Relaxed structures from a DFT study of Ti(NH3)Cp2 adsorbed on N/Ti-terminated TiN(100)

They can include metastable forms and reference structures, such as a clean host or a free molecule. Learned potentials proposed many of the starting structures, and made any amorphous part.

A slab (C10H13N61Ti61, net moment 1.8 μB), relaxed in rev-vdW-DF2 with the first 60 atoms held:
145
Lattice="12.3329 0 0 -5.8037 10.882 0 0 0 27.5" pbc="T T F"
N 0.01 0 6
Ti 7.627 0.363 6
N 2.912 0.726 6
Ti 10.529 1.088 6
N 5.814 1.451 6
Ti 1.098 1.814 6
N 8.716 2.176 6
Ti 4 2.539 6
N -0.715 2.902 6
Ti 6.902 3.265 6
N 2.186 3.627 6
Ti 9.804 3.99 6
N 5.088 4.353 6
Ti 0.373 4.715 6
N 7.99 5.078 6
Ti 3.275 5.441 6
N -1.441 5.804 6
Ti 6.177 6.167 6
N 1.461 6.529 6
Ti -3.255 6.892 6
N 4.363 7.255 6
Ti -0.353 7.617 6
N 7.265 7.98 6
Ti 2.549 8.343 6
N -2.166 8.706 6
Ti 5.451 9.068 6
N 0.736 9.431 6
Ti -3.98 9.794 6
N 3.637 10.156 6
Ti -1.078 10.519 6
Ti 0.01 0 8.115
N 7.627 0.363 8.115
Ti 2.912 0.726 8.115
N 10.529 1.088 8.115
Ti 5.814 1.451 8.115
N 1.098 1.814 8.115
Ti 8.716 2.176 8.115
N 4 2.539 8.115
Ti -0.715 2.902 8.115
N 6.902 3.265 8.115
Ti 2.186 3.627 8.115
N 9.804 3.99 8.115
Ti 5.088 4.353 8.115
N 0.373 4.715 8.115
Ti 7.99 5.078 8.115
N 3.275 5.441 8.115
Ti -1.441 5.804 8.115
N 6.177 6.167 8.115
Ti 1.461 6.529 8.115
N -3.255 6.892 8.115
Ti 4.363 7.255 8.115
N -0.353 7.617 8.115
Ti 7.265 7.98 8.115
N 2.549 8.343 8.115
Ti -2.166 8.706 8.115
N 5.451 9.068 8.115
Ti 0.736 9.431 8.115
N -3.98 9.794 8.115
Ti 3.637 10.156 8.115
N -1.078 10.519 8.115
N 0.01 -0.001 10.243
Ti 7.628 0.363 10.225
N 2.912 0.727 10.247
Ti 10.529 1.088 10.226
N 5.813 1.451 10.247
Ti 1.098 1.814 10.222
N 8.716 2.177 10.247
Ti 4 2.54 10.225
N -0.715 2.902 10.248
Ti 6.902 3.264 10.223
N 2.187 3.629 10.248
Ti 9.806 3.989 10.222
N 5.089 4.352 10.245
Ti 0.372 4.715 10.224
N 7.99 5.078 10.247
Ti 3.279 5.445 10.229
N -1.44 5.803 10.248
Ti 6.171 6.168 10.227
N 1.46 6.528 10.246
Ti -3.253 6.891 10.223
Ti -0.354 7.618 10.225
N 7.266 7.98 10.244
Ti 2.551 8.34 10.224
N -2.166 8.706 10.247
Ti 5.448 9.065 10.237
N 0.735 9.431 10.241
Ti -3.978 9.795 10.223
N 3.637 10.156 10.242
Ti -1.08 10.52 10.222
N 4.362 7.256 10.255
Ti 0.018 0.011 12.232
Ti 2.915 0.726 12.242
Ti 5.813 1.451 12.242
Ti 8.717 2.178 12.241
Ti -0.716 2.904 12.242
Ti 2.186 3.625 12.241
Ti 5.093 4.35 12.24
Ti 7.992 5.074 12.24
Ti -1.442 5.804 12.243
Ti 1.458 6.528 12.239
Ti 7.276 7.973 12.232
Ti -2.165 8.707 12.242
Ti 0.73 9.432 12.234
Ti 3.625 10.157 12.236
Ti 4.351 7.256 12.269
N 7.626 0.362 12.393
N 10.53 1.087 12.408
N 1.099 1.814 12.396
N 4.001 2.539 12.394
N 6.903 3.264 12.393
N 9.804 3.99 12.394
N 0.372 4.715 12.395
N 3.272 5.439 12.392
N 6.178 6.165 12.394
N -3.255 6.892 12.397
N -0.353 7.617 12.399
N 2.54 8.346 12.374
N 5.455 9.072 12.414
N -3.98 9.794 12.4
N -1.079 10.52 12.392
H 5.63 9.361 14.402
H 4.055 5.44 14.771
H 1.293 8.233 14.852
H 2.692 10.546 14.853
H 6.43 6.689 15.025
N 5.573 9.518 15.431
H 5.35 10.508 15.566
C 4.46 5.874 15.684
C 1.787 8.685 15.711
C 2.545 9.888 15.711
C 5.71 6.538 15.829
H 6.51 9.367 15.816
Ti 4.013 8.125 16.278
C 3.828 5.874 16.955
C 1.777 8.185 17.039
C 3.003 10.126 17.041
H 2.858 5.438 17.178
C 5.847 6.946 17.188
H 9.401 0.091 17.376
H 1.281 7.277 17.37
H 6.698 7.467 17.622
C 4.677 6.544 17.881
C 2.539 9.065 17.858
H 4.473 6.706 18.936
H 2.72 8.953 18.924

A slab (C10H13N61Ti61, net moment 0.8 μB), relaxed in rev-vdW-DF2 with the first 60 atoms held:
145
Lattice="12.3329 0 0 -5.8037 10.882 0 0 0 27.5" pbc="T T F"
N 0.01 0 6
Ti 7.627 0.363 6
N 2.912 0.726 6
Ti 10.529 1.088 6
N 5.814 1.451 6
Ti 1.098 1.814 6
N 8.716 2.176 6
Ti 4 2.539 6
N -0.715 2.902 6
Ti 6.902 3.265 6
N 2.186 3.627 6
Ti 9.804 3.99 6
N 5.088 4.353 6
Ti 0.373 4.715 6
N 7.99 5.078 6
Ti 3.275 5.441 6
N -1.441 5.804 6
Ti 6.177 6.167 6
N 1.461 6.529 6
Ti -3.255 6.892 6
N 4.363 7.255 6
Ti -0.353 7.617 6
N 7.265 7.98 6
Ti 2.549 8.343 6
N -2.166 8.706 6
Ti 5.451 9.068 6
N 0.736 9.431 6
Ti -3.98 9.794 6
N 3.637 10.156 6
Ti -1.078 10.519 6
Ti 0.01 0 8.115
N 7.627 0.363 8.115
Ti 2.912 0.726 8.115
N 10.529 1.088 8.115
Ti 5.814 1.451 8.115
N 1.098 1.814 8.115
Ti 8.716 2.176 8.115
N 4 2.539 8.115
Ti -0.715 2.902 8.115
N 6.902 3.265 8.115
Ti 2.186 3.627 8.115
N 9.804 3.99 8.115
Ti 5.088 4.353 8.115
N 0.373 4.715 8.115
Ti 7.99 5.078 8.115
N 3.275 5.441 8.115
Ti -1.441 5.804 8.115
N 6.177 6.167 8.115
Ti 1.461 6.529 8.115
N -3.255 6.892 8.115
Ti 4.363 7.255 8.115
N -0.353 7.617 8.115
Ti 7.265 7.98 8.115
N 2.549 8.343 8.115
Ti -2.166 8.706 8.115
N 5.451 9.068 8.115
Ti 0.736 9.431 8.115
N -3.98 9.794 8.115
Ti 3.637 10.156 8.115
N -1.078 10.519 8.115
N 0.01 0.003 10.247
N 2.911 0.723 10.243
Ti 10.534 1.089 10.209
Ti 1.079 1.813 10.221
Ti 4.002 2.539 10.215
N -0.715 2.901 10.245
Ti 6.904 3.255 10.233
N 2.184 3.625 10.241
Ti 9.816 3.981 10.222
N 5.09 4.356 10.244
Ti 0.365 4.702 10.229
N 7.992 5.075 10.244
Ti 3.275 5.441 10.21
N -1.438 5.806 10.248
Ti 6.177 6.173 10.215
N 1.462 6.526 10.241
Ti -3.256 6.89 10.219
N 4.36 7.262 10.246
Ti -0.343 7.629 10.227
N 7.265 7.981 10.245
Ti 2.538 8.361 10.234
N -2.169 8.708 10.241
Ti 5.456 9.081 10.23
Ti -3.993 9.796 10.223
Ti -1.055 10.514 10.228
N 5.816 1.449 10.259
N 8.713 2.169 10.257
N 0.742 9.436 10.251
N 3.635 10.159 10.269
Ti 7.62 0.354 10.376
Ti 2.898 0.717 12.227
Ti 2.189 3.626 12.23
Ti 5.081 4.374 12.232
Ti 7.988 5.096 12.23
Ti -1.44 5.794 12.235
Ti 1.474 6.509 12.23
Ti 4.36 7.248 12.235
Ti 7.261 7.986 12.24
Ti -2.188 8.706 12.227
Ti 0.007 0.02 12.291
N 10.534 1.088 12.282
Ti 5.743 1.478 12.28
N 1.124 1.82 12.336
Ti 8.779 2.209 12.272
Ti -0.704 2.887 12.299
Ti 0.716 9.395 12.324
Ti 3.704 10.137 12.298
N 3.995 2.543 12.404
N 6.898 3.287 12.408
N 9.803 4.004 12.377
N 0.378 4.715 12.396
N 3.277 5.44 12.389
N 6.178 6.169 12.392
N -3.256 6.893 12.39
N -0.367 7.594 12.357
N 2.556 8.321 12.391
N 5.456 9.059 12.391
N -3.979 9.795 12.401
N -1.104 10.513 12.377
N 7.634 0.383 12.484
H 0.187 8.553 14.226
H 7.032 3.091 14.405
Ti 7.529 0.373 14.494
C -0.568 2.214 14.835
H 0.164 3.022 14.781
H 0.733 0.369 14.853
C -0.267 0.808 14.895
C 0.622 9.342 14.859
C 10.398 2.372 15.112
C 10.888 0.125 15.214
N 7.074 2.478 15.242
H 9.889 3.331 15.204
C 9.828 1.079 15.321
H 2.646 8.482 15.346
H -1.169 10.651 15.264
H 4.993 9.935 15.386
C -0.159 10.353 15.531
C 1.861 9.197 15.58
H 6.149 2.511 15.678
H 7.741 2.883 15.91
H 8.973 0.926 15.993
C 0.595 10.793 16.646
C 1.821 10.085 16.679
H 6.102 0.683 17.354
H 2.616 10.229 17.409

A slab (C10H13N61Ti61, net moment 1.8 μB), relaxed in rev-vdW-DF2 with the first 60 atoms held:
145
Lattice="12.3329 0 0 -5.8037 10.882 0 0 0 27.5" pbc="T T F"
N 0.01 0 6
Ti 7.627 0.363 6
N 2.912 0.726 6
Ti 10.529 1.088 6
N 5.814 1.451 6
Ti 1.098 1.814 6
N 8.716 2.176 6
Ti 4 2.539 6
N -0.715 2.902 6
Ti 6.902 3.265 6
N 2.186 3.627 6
Ti 9.804 3.99 6
N 5.088 4.353 6
Ti 0.373 4.715 6
N 7.99 5.078 6
Ti 3.275 5.441 6
N -1.441 5.804 6
Ti 6.177 6.167 6
N 1.461 6.529 6
Ti -3.255 6.892 6
N 4.363 7.255 6
Ti -0.353 7.617 6
N 7.265 7.98 6
Ti 2.549 8.343 6
N -2.166 8.706 6
Ti 5.451 9.068 6
N 0.736 9.431 6
Ti -3.98 9.794 6
N 3.637 10.156 6
Ti -1.078 10.519 6
Ti 0.01 0 8.115
N 7.627 0.363 8.115
Ti 2.912 0.726 8.115
N 10.529 1.088 8.115
Ti 5.814 1.451 8.115
N 1.098 1.814 8.115
Ti 8.716 2.176 8.115
N 4 2.539 8.115
Ti -0.715 2.902 8.115
N 6.902 3.265 8.115
Ti 2.186 3.627 8.115
N 9.804 3.99 8.115
Ti 5.088 4.353 8.115
N 0.373 4.715 8.115
Ti 7.99 5.078 8.115
N 3.275 5.441 8.115
Ti -1.441 5.804 8.115
N 6.177 6.167 8.115
Ti 1.461 6.529 8.115
N -3.255 6.892 8.115
Ti 4.363 7.255 8.115
N -0.353 7.617 8.115
Ti 7.265 7.98 8.115
N 2.549 8.343 8.115
Ti -2.166 8.706 8.115
N 5.451 9.068 8.115
Ti 0.736 9.431 8.115
N -3.98 9.794 8.115
Ti 3.637 10.156 8.115
N -1.078 10.519 8.115
N 0.01 -0.001 10.243
Ti 7.628 0.362 10.225
N 2.912 0.727 10.247
Ti 10.529 1.088 10.226
N 5.814 1.451 10.247
Ti 1.098 1.814 10.222
N 8.716 2.176 10.247
Ti 4 2.54 10.225
N -0.715 2.902 10.248
Ti 6.902 3.264 10.223
N 2.187 3.629 10.248
Ti 9.806 3.989 10.222
N 5.089 4.352 10.244
Ti 0.372 4.715 10.224
N 7.99 5.078 10.247
Ti 3.279 5.445 10.229
N -1.44 5.803 10.248
Ti 6.171 6.167 10.227
N 1.461 6.528 10.246
Ti -3.253 6.891 10.223
Ti -0.354 7.617 10.225
N 7.266 7.979 10.245
Ti 2.552 8.34 10.224
N -2.166 8.706 10.247
Ti 5.449 9.065 10.237
N 0.735 9.431 10.241
Ti -3.978 9.795 10.223
N 3.637 10.156 10.242
Ti -1.08 10.52 10.222
N 4.362 7.256 10.255
Ti 0.019 0.011 12.232
Ti 2.915 0.726 12.242
Ti 5.813 1.45 12.242
Ti 8.717 2.178 12.241
Ti -0.716 2.904 12.242
Ti 2.186 3.625 12.241
Ti 5.094 4.35 12.24
Ti 7.992 5.074 12.241
Ti -1.441 5.804 12.243
Ti 1.459 6.528 12.239
Ti 7.275 7.972 12.233
Ti -2.165 8.707 12.242
Ti 0.73 9.431 12.234
Ti 3.626 10.156 12.236
Ti 4.352 7.256 12.269
N 7.626 0.362 12.393
N 10.53 1.087 12.408
N 1.099 1.814 12.396
N 4.001 2.538 12.393
N 6.903 3.264 12.393
N 9.804 3.99 12.395
N 0.373 4.714 12.395
N 3.272 5.438 12.391
N 6.178 6.165 12.395
N -3.255 6.891 12.398
N -0.352 7.617 12.399
N 2.54 8.346 12.375
N 5.455 9.071 12.414
N -3.98 9.793 12.4
N -1.079 10.52 12.392
H 5.641 9.353 14.405
H 4.151 5.473 14.716
H 2.635 10.505 14.804
H 1.261 8.178 14.894
H 6.497 6.744 15.111
N 5.568 9.524 15.43
H 5.334 10.515 15.545
C 4.507 5.896 15.654
C 1.768 8.658 15.73
C 2.513 9.868 15.681
H 6.499 9.386 15.832
C 5.739 6.57 15.873
Ti 4.005 8.132 16.272
C 3.811 5.867 16.89
C 2.989 10.149 16.996
H 2.834 5.419 17.054
C 1.784 8.199 17.073
C 5.805 6.955 17.245
H 9.385 0.13 17.295
H 1.305 7.296 17.44
H 6.627 7.475 17.731
C 4.605 6.527 17.87
C 2.551 9.11 17.852
H 4.344 6.669 18.916
H 2.75 9.032 18.918

A slab (C10H13N61Ti61, net moment 1.8 μB), relaxed in rev-vdW-DF2 with the first 60 atoms held:
145
Lattice="12.3329 0 0 -5.8037 10.882 0 0 0 27.5" pbc="T T F"
N 0.01 0 6
Ti 7.627 0.363 6
N 2.912 0.726 6
Ti 10.529 1.088 6
N 5.814 1.451 6
Ti 1.098 1.814 6
N 8.716 2.176 6
Ti 4 2.539 6
N -0.715 2.902 6
Ti 6.902 3.265 6
N 2.186 3.627 6
Ti 9.804 3.99 6
N 5.088 4.353 6
Ti 0.373 4.715 6
N 7.99 5.078 6
Ti 3.275 5.441 6
N -1.441 5.804 6
Ti 6.177 6.167 6
N 1.461 6.529 6
Ti -3.255 6.892 6
N 4.363 7.255 6
Ti -0.353 7.617 6
N 7.265 7.98 6
Ti 2.549 8.343 6
N -2.166 8.706 6
Ti 5.451 9.068 6
N 0.736 9.431 6
Ti -3.98 9.794 6
N 3.637 10.156 6
Ti -1.078 10.519 6
Ti 0.01 0 8.115
N 7.627 0.363 8.115
Ti 2.912 0.726 8.115
N 10.529 1.088 8.115
Ti 5.814 1.451 8.115
N 1.098 1.814 8.115
Ti 8.716 2.176 8.115
N 4 2.539 8.115
Ti -0.715 2.902 8.115
N 6.902 3.265 8.115
Ti 2.186 3.627 8.115
N 9.804 3.99 8.115
Ti 5.088 4.353 8.115
N 0.373 4.715 8.115
Ti 7.99 5.078 8.115
N 3.275 5.441 8.115
Ti -1.441 5.804 8.115
N 6.177 6.167 8.115
Ti 1.461 6.529 8.115
N -3.255 6.892 8.115
Ti 4.363 7.255 8.115
N -0.353 7.617 8.115
Ti 7.265 7.98 8.115
N 2.549 8.343 8.115
Ti -2.166 8.706 8.115
N 5.451 9.068 8.115
Ti 0.736 9.431 8.115
N -3.98 9.794 8.115
Ti 3.637 10.156 8.115
N -1.078 10.519 8.115
N 0.01 0.001 10.247
Ti 7.629 0.365 10.224
N 2.911 0.725 10.247
Ti 10.526 1.093 10.228
N 5.814 1.451 10.242
Ti 1.097 1.814 10.223
Ti 4.001 2.538 10.227
N -0.715 2.902 10.244
Ti 6.905 3.262 10.237
N 2.187 3.627 10.247
Ti 9.802 3.984 10.227
N 5.088 4.353 10.243
Ti 0.373 4.716 10.224
N 7.99 5.079 10.244
Ti 3.272 5.443 10.222
N -1.441 5.802 10.247
Ti 6.176 6.168 10.223
N 1.46 6.529 10.247
Ti -3.254 6.893 10.223
N 4.362 7.255 10.247
Ti -0.353 7.617 10.221
N 7.265 7.981 10.247
Ti 2.549 8.341 10.224
N -2.165 8.705 10.247
Ti 5.452 9.069 10.223
N 0.736 9.431 10.242
Ti -3.978 9.793 10.223
N 3.638 10.156 10.246
Ti -1.078 10.52 10.226
N 8.714 2.175 10.254
Ti 0.012 -0.001 12.24
Ti 2.91 0.727 12.242
Ti 5.814 1.44 12.236
Ti -0.713 2.907 12.239
Ti 2.184 3.626 12.242
Ti 5.076 4.361 12.232
Ti 7.997 5.089 12.232
Ti -1.437 5.804 12.241
Ti 1.462 6.528 12.242
Ti 4.363 7.258 12.242
Ti 7.264 7.982 12.242
Ti -2.166 8.704 12.242
Ti 0.735 9.425 12.235
Ti 3.638 10.155 12.239
Ti 8.714 2.166 12.269
N 7.623 0.353 12.375
N 10.532 1.086 12.39
N 1.099 1.814 12.394
N 4.001 2.54 12.408
N 6.899 3.269 12.414
N 9.805 3.991 12.394
N 0.373 4.716 12.393
N 3.275 5.442 12.396
N 6.176 6.167 12.4
N -3.254 6.892 12.398
N -0.353 7.616 12.391
N 2.549 8.343 12.399
N 5.452 9.069 12.396
N -3.98 9.794 12.394
N -1.078 10.517 12.393
H 6.617 3.465 14.396
H 10.479 1.961 14.701
H 5.438 0.488 14.803
H 1.944 9.968 14.908
H 9.237 4.32 15.122
N 6.455 3.413 15.424
C 10.065 2.315 15.643
H 5.461 3.201 15.554
C 6.07 0.363 15.682
C 1.466 10.484 15.74
H 6.617 4.348 15.809
C 9.406 3.554 15.877
Ti 7.825 1.835 16.273
C 10.091 1.608 16.873
H 10.528 0.624 17.026
C 5.792 0.852 16.994
C 1.921 10.502 17.084
H 4.936 1.458 17.287
C 9.031 3.613 17.251
H 2.817 10.013 17.458
H 8.525 4.438 17.748
C 6.822 0.404 17.856
C 9.447 2.402 17.864
H 6.899 0.609 18.921
H 9.309 2.135 18.909
